Relaxed surfaces of Ni3Sn2Sb (Cmcm)

Miller indices refer to the conventional cell with roughly a = 12.0 Å, b = 6.9 Å, c = 5.1 Å. A slab's termination, or an adsorbate's site, needn't be the most stable one. Unless it was free, the lattice is the bulk crystal's, which may come from another functional.

A (310) slab (18 Ni, 6 Sb and 12 Sn atoms), relaxed in RPBE:
36
Lattice="5.144 0 0 0 12.0446 0 0 0 23.6656" pbc="T T F"
Sb 1.286 4.033 7.269
Sn 1.286 8.034 7.26
Sn 1.286 12.028 7.353
Ni 0.005 2.078 8.376
Ni 2.567 2.078 8.376
Ni 0.016 5.965 8.405
Ni 2.556 5.965 8.405
Ni 0.003 10.021 8.455
Ni 2.569 10.021 8.455
Sn 3.858 0.055 9.447
Sb 3.858 7.97 9.372
Sn 3.858 4.008 9.571
Sn 1.286 2.02 10.654
Sn 1.286 5.969 10.698
Sb 1.286 10.087 10.68
Ni 2.58 8.055 11.733
Ni 5.136 8.055 11.733
Ni 0 0 11.833
Ni 2.572 0 11.833
Ni 0.008 3.989 11.932
Ni 2.564 3.989 11.932
Sb 3.858 1.958 12.986
Sn 3.858 6.076 12.968
Sn 3.858 10.024 13.012
Sn 1.286 8.036 14.095
Sn 1.286 11.99 14.219
Sb 1.286 4.075 14.294
Ni 2.575 2.024 15.211
Ni 5.141 2.024 15.211
Ni 2.588 6.079 15.261
Ni 5.128 6.079 15.261
Ni 2.577 9.967 15.29
Ni 5.139 9.967 15.29
Sn 3.858 0.017 16.312
Sn 3.858 4.01 16.405
Sb 3.858 8.012 16.397

A (310) slab with H added as an adsorbate (1 H, 36 Ni, 12 Sb and 24 Sn atoms), relaxed in RPBE with the first 42 atoms held:
73
Lattice="10.2881 0 0 0 12.0446 0 0 0 23.6656" pbc="T T F"
Sb 1.286 4.033 6.019
Sb 6.43 4.033 6.019
Sn 1.286 8.034 6.01
Sn 6.43 8.034 6.01
Sn 1.286 12.028 6.103
Sn 6.43 12.028 6.103
Ni 0.005 2.078 7.126
Ni 2.567 2.078 7.126
Ni 5.149 2.078 7.126
Ni 7.711 2.078 7.126
Ni 0.016 5.965 7.155
Ni 2.556 5.965 7.155
Ni 5.16 5.965 7.155
Ni 7.7 5.965 7.155
Ni 0.003 10.021 7.205
Ni 2.569 10.021 7.205
Ni 5.147 10.021 7.205
Ni 7.713 10.021 7.205
Sb 3.858 7.97 8.122
Sb 9.002 7.97 8.122
Sn 3.858 0.055 8.197
Sn 9.002 0.055 8.197
Sn 3.858 4.008 8.321
Sn 9.002 4.008 8.321
Sn 1.286 2.02 9.404
Sn 6.43 2.02 9.404
Sn 1.286 5.969 9.448
Sn 6.43 5.969 9.448
Sb 1.286 10.087 9.43
Sb 6.43 10.087 9.43
Ni 2.58 8.055 10.483
Ni 5.136 8.055 10.483
Ni 7.724 8.055 10.483
Ni 10.28 8.055 10.483
Ni 0 0 10.583
Ni 2.572 0 10.583
Ni 5.144 0 10.583
Ni 7.716 0 10.583
Ni 0.008 3.989 10.682
Ni 2.564 3.989 10.682
Ni 5.152 3.989 10.682
Ni 7.708 3.989 10.682
Sb 3.86 1.958 11.735
Sb 9 1.958 11.735
Sn 3.86 6.075 11.71
Sn 9 6.075 11.71
Sn 3.837 10.024 11.794
Sn 9.023 10.024 11.794
Sn 1.286 8.032 12.835
Sn 6.43 8.038 12.848
Sn 1.286 11.996 12.946
Sb 1.286 4.069 13.038
Sb 6.43 4.06 13.024
Sn 6.43 11.977 12.965
Ni 0.001 2.01 13.961
Ni 2.571 2.01 13.961
Ni 5.145 2.017 13.957
Ni 7.715 2.017 13.957
Ni 2.588 6.086 14.003
Ni 5.136 6.066 13.993
Ni 7.724 6.066 13.993
Ni 10.273 6.086 14.003
Ni 5.125 9.96 14.047
Ni 7.735 9.96 14.047
Ni 0.018 9.964 14.149
Ni 2.554 9.964 14.149
Sn 3.867 0.021 15.072
Sn 8.993 0.021 15.072
Sn 3.849 4.007 15.133
Sn 9.011 4.007 15.133
Sb 3.887 7.98 15.162
Sb 8.973 7.98 15.162
H 1.286 9.998 15.177

A (310) slab with CO added as an adsorbate (1 C, 36 Ni, 1 O, 12 Sb and 24 Sn atoms), relaxed in RPBE with the first 42 atoms held:
74
Lattice="10.2881 0 0 0 12.0446 0 0 0 23.6656" pbc="T T F"
Sb 1.286 4.033 6.019
Sb 6.43 4.033 6.019
Sn 1.286 8.034 6.01
Sn 6.43 8.034 6.01
Sn 1.286 12.028 6.103
Sn 6.43 12.028 6.103
Ni 0.005 2.078 7.126
Ni 2.567 2.078 7.126
Ni 5.149 2.078 7.126
Ni 7.711 2.078 7.126
Ni 0.016 5.965 7.155
Ni 2.556 5.965 7.155
Ni 5.16 5.965 7.155
Ni 7.7 5.965 7.155
Ni 0.003 10.021 7.205
Ni 2.569 10.021 7.205
Ni 5.147 10.021 7.205
Ni 7.713 10.021 7.205
Sb 3.858 7.97 8.122
Sb 9.002 7.97 8.122
Sn 3.858 0.055 8.197
Sn 9.002 0.055 8.197
Sn 3.858 4.008 8.321
Sn 9.002 4.008 8.321
Sn 1.286 2.02 9.404
Sn 6.43 2.02 9.404
Sn 1.286 5.969 9.448
Sn 6.43 5.969 9.448
Sb 1.286 10.087 9.43
Sb 6.43 10.087 9.43
Ni 2.58 8.055 10.483
Ni 5.136 8.055 10.483
Ni 7.724 8.055 10.483
Ni 10.28 8.055 10.483
Ni 0 0 10.583
Ni 2.572 0 10.583
Ni 5.144 0 10.583
Ni 7.716 0 10.583
Ni 0.008 3.989 10.682
Ni 2.564 3.989 10.682
Ni 5.152 3.989 10.682
Ni 7.708 3.989 10.682
Sb 3.854 1.957 11.731
Sb 9.005 1.957 11.731
Sn 3.852 6.076 11.705
Sn 9.008 6.076 11.704
Sn 3.826 10.025 11.807
Sn 9.034 10.025 11.809
Sn 1.285 8.039 12.831
Sn 6.429 8.048 12.854
Sn 1.286 11.987 12.944
Sb 1.285 4.074 13.044
Sb 6.428 4.052 13.006
Sn 6.429 11.97 12.96
Ni 5.148 2.026 13.943
Ni 7.71 2.027 13.942
Ni 0.001 2.005 13.957
Ni 2.569 2.006 13.956
Ni 5.142 6.045 13.969
Ni 7.716 6.044 13.968
Ni 2.59 6.097 14.005
Ni 10.268 6.096 14.005
Ni 5.105 9.965 14.066
Ni 7.752 9.964 14.068
Ni 0.044 9.954 14.29
Ni 2.525 9.954 14.291
Sn 3.908 0.052 15.075
Sn 8.947 0.053 15.075
Sn 3.843 4.007 15.133
Sn 9.015 4.006 15.132
Sb 3.953 7.94 15.183
Sb 8.904 7.937 15.184
C 1.279 9.975 15.748
O 1.28 10.013 16.927
